Relaxed structures: P63/mmc TaS2(0001) on Pm-3n W(111)

13 cells of TaS2(0001) on 3 of W(111), with [7-5-20] along [1-21]; the film is strained by +3.0% and +3.0% in the plane and −1.8% along its normal. The learned potential PET-MAD placed the film on the substrate, for up to three pairs of terminations. DFT then relaxed up to 6 Å on each side of the interface, with the rest of the substrate held and the rest of the film rigid, and the same atoms of each slab alone.

The strained slab of P63/mmc TaS2(0001) alone (52 S and 26 Ta atoms), relaxed in r2SCAN+rVV10:
78
Lattice="0 12.3382 0 -10.6852 -6.1691 0 0 0 22.4" pbc="T T F"
S -9.522 -2.842 6.657
S -6.234 -1.894 6.656
S -2.947 -0.945 6.657
S -8.7 0.479 6.657
S -5.412 1.428 6.657
S -2.125 2.377 6.656
S -7.878 3.801 6.657
S -4.59 4.75 6.657
S -1.302 5.699 6.656
S -10.344 6.174 6.657
S -7.056 7.122 6.657
S -3.769 8.072 6.657
S -0.481 9.021 6.656
Ta -8.982 -4.742 8.185
Ta -8.159 -1.421 8.186
Ta -4.873 -0.472 8.185
Ta -1.584 0.477 8.185
Ta -10.627 0.953 8.186
Ta -7.338 1.901 8.186
Ta -4.051 2.85 8.185
Ta -0.763 3.798 8.185
Ta -9.804 4.273 8.186
Ta -6.516 5.221 8.186
Ta -3.227 6.173 8.185
Ta -5.696 8.545 8.186
Ta -2.405 9.492 8.185
S -9.524 -2.845 9.707
S -6.236 -1.896 9.707
S -2.949 -0.948 9.706
S -8.702 0.476 9.706
S -5.414 1.425 9.707
S -2.126 2.374 9.707
S -7.88 3.798 9.707
S -4.592 4.748 9.707
S -1.304 5.696 9.707
S -10.345 6.171 9.707
S -7.058 7.119 9.707
S -3.771 8.069 9.706
S -0.482 9.018 9.707
S -7.612 -3.302 12.697
S -4.324 -2.353 12.697
S -10.077 -0.929 12.697
S -6.79 0.02 12.697
S -3.502 0.969 12.697
S -0.214 1.918 12.697
S -9.255 2.393 12.697
S -5.968 3.342 12.697
S -2.68 4.291 12.697
S -8.433 5.714 12.697
S -5.146 6.664 12.697
S -1.858 7.613 12.697
S -1.036 10.934 12.697
Ta -8.979 -4.728 14.21
Ta -8.157 -1.406 14.21
Ta -4.869 -0.457 14.21
Ta -1.581 0.492 14.21
Ta -10.622 0.967 14.21
Ta -7.335 1.916 14.21
Ta -4.047 2.865 14.21
Ta -0.759 3.814 14.21
Ta -9.8 4.289 14.21
Ta -6.513 5.238 14.21
Ta -3.225 6.187 14.21
Ta -5.691 8.56 14.21
Ta -2.403 9.509 14.21
S -7.606 -3.302 15.74
S -4.319 -2.353 15.74
S -10.072 -0.929 15.74
S -6.785 0.02 15.74
S -3.497 0.969 15.74
S -0.209 1.918 15.74
S -9.25 2.393 15.74
S -5.963 3.342 15.74
S -2.675 4.291 15.74
S -8.428 5.715 15.74
S -5.141 6.664 15.74
S -1.853 7.613 15.74
S -1.031 10.935 15.74

The interface (52 S, 26 Ta and 96 W atoms), relaxed in r2SCAN+rVV10:
174
Lattice="0 12.3382 0 -10.6852 -6.1691 0 0 0 34.56" pbc="T T F"
W -10.682 -2.053 6.577
W -3.559 -2.053 6.577
W -7.12 4.116 6.577
W -7.809 -1.549 7.157
W -5.429 0.169 7.158
W -8.116 1.372 7.162
W -0.993 1.372 7.162
W -4.248 4.621 7.157
W -8.99 6.338 7.158
W -1.867 6.338 7.158
W -4.555 7.541 7.162
W -0.686 10.79 7.157
W -10.681 2.055 7.74
W -3.557 2.055 7.74
W -7.119 8.224 7.74
W -9.845 -3.597 8.442
W -5.31 -2.014 8.446
W -9.768 -0.563 8.44
W -2.645 -0.563 8.44
W -6.283 2.572 8.442
W -8.872 4.155 8.446
W -1.748 4.155 8.446
W -6.207 5.606 8.44
W -2.721 8.741 8.442
W -7.12 0.001 9.266
W -10.681 6.17 9.266
W -3.558 6.17 9.266
W -8.022 -2.599 9.944
W -4.423 0.521 9.942
W -8.925 2.075 9.945
W -1.802 2.075 9.945
W -4.46 3.571 9.944
W -7.985 6.691 9.942
W -0.861 6.69 9.942
W -5.363 8.244 9.945
W -0.898 9.74 9.944
W -10.683 -2.056 10.67
W -3.56 -2.056 10.67
W -7.122 4.113 10.67
W -9.795 -4.632 11.379
W -6.235 -1.541 11.38
W -8.901 0 11.38
W -1.777 0 11.38
W -6.233 1.537 11.379
W -9.797 4.628 11.38
W -2.673 4.628 11.38
W -5.339 6.169 11.38
W -2.671 7.706 11.379
W -3.572 2.042 12.104
W -7.107 8.221 12.105
W -0.006 8.241 12.103
W -8.888 -2.058 12.835
W -8.016 2.577 12.847
W -0.901 2.568 12.833
W -5.343 4.11 12.848
W -0.896 5.67 12.839
W -4.466 -0.516 12.863
W -8.012 5.654 12.852
W -4.446 8.732 12.855
W -1.772 10.294 12.858
W -7.13 0.011 13.588
W -10.67 6.171 13.587
W -3.573 6.159 13.586
W -8.855 -4.161 14.252
W -6.244 -2.593 14.312
W -2.676 0.532 14.303
W -9.774 0.581 14.251
W -5.353 2.064 14.305
W -9.782 3.598 14.311
W -2.739 3.578 14.255
W -6.235 6.669 14.312
W -1.765 8.219 14.299
W -0.004 4.115 14.924
W -7.123 4.116 15.016
W -3.559 10.282 15.031
W -8.033 -1.472 15.73
W -5.405 -0.035 15.748
W -0.82 1.516 15.732
W -1.843 6.122 15.735
W -4.383 7.68 15.746
W -0.889 10.876 15.746
W -7.936 1.571 15.798
W -4.513 4.684 15.795
W -8.924 6.088 15.794
W -3.587 1.992 16.476
W -7.051 8.222 16.483
W -0.045 8.278 16.471
W -9.533 -3.448 16.875
W -10.048 -0.357 16.881
W -1.798 3.817 16.882
W -5.391 -2.163 17.131
W -2.758 -0.445 17.142
W -2.558 8.783 17.142
W -6.022 2.774 17.235
W -8.829 3.825 17.232
W -6.522 5.719 17.242
S -0.199 9.266 18.848
S -3.58 -2.063 18.912
S -4.385 1.358 18.853
S -6.12 7.852 18.863
S -6.855 -1.202 18.978
S -1.175 0.355 18.97
S -7.672 2.174 18.96
S -5.177 4.597 18.964
S -8.53 5.547 18.959
S -2.665 6.997 18.968
S -9.353 -3.496 19.21
S -10.118 -0.195 19.214
S -1.911 3.658 19.212
Ta -4.96 -0.636 20.477
Ta -5.808 2.725 20.511
Ta -8.984 3.653 20.505
Ta -6.593 5.932 20.511
Ta -4.101 8.353 20.473
Ta -1.642 10.768 20.467
Ta -9.905 -5.456 20.587
Ta -7.391 -3.035 20.612
Ta -8.143 0.308 20.589
Ta -2.495 1.727 20.608
Ta -3.333 5.119 20.588
Ta -0.816 7.448 20.608
Ta -0.004 4.102 20.734
S -4.447 1.249 21.983
S -5.992 7.851 21.979
S -0.258 9.384 21.973
S -3.566 10.273 21.957
S -9.293 -3.557 22.135
S -6.796 -1.126 22.065
S -10.097 -0.111 22.134
S -1.137 0.262 22.06
S -7.667 2.232 22.054
S -1.992 3.636 22.134
S -5.232 4.574 22.058
S -8.483 5.506 22.056
S -2.761 7.004 22.06
S -5.481 -2.545 25.009
S -8.769 -1.596 25.009
S -3.015 -0.172 25.009
S -6.303 0.777 25.009
S -9.591 1.726 25.009
S -0.549 2.2 25.009
S -3.837 3.15 25.009
S -7.125 4.099 25.009
S -10.413 5.048 25.009
S -1.371 5.522 25.009
S -4.659 6.471 25.009
S -7.947 7.42 25.009
S -2.193 8.844 25.009
Ta -9.862 -5.394 26.522
Ta -7.396 -3.021 26.522
Ta -10.684 -2.072 26.522
Ta -4.93 -0.648 26.522
Ta -8.218 0.301 26.522
Ta -2.464 1.724 26.522
Ta -5.752 2.674 26.522
Ta -9.04 3.623 26.522
Ta -3.286 5.046 26.522
Ta -6.574 5.995 26.522
Ta -0.82 7.419 26.522
Ta -4.108 8.368 26.522
Ta -1.642 10.741 26.522
S -5.479 -2.549 28.052
S -8.766 -1.6 28.052
S -3.013 -0.177 28.052
S -6.301 0.772 28.052
S -9.588 1.721 28.052
S -0.547 2.196 28.052
S -3.835 3.145 28.052
S -7.123 4.094 28.052
S -10.41 5.043 28.052
S -1.369 5.518 28.052
S -4.657 6.467 28.052
S -7.944 7.416 28.052
S -2.191 8.84 28.052
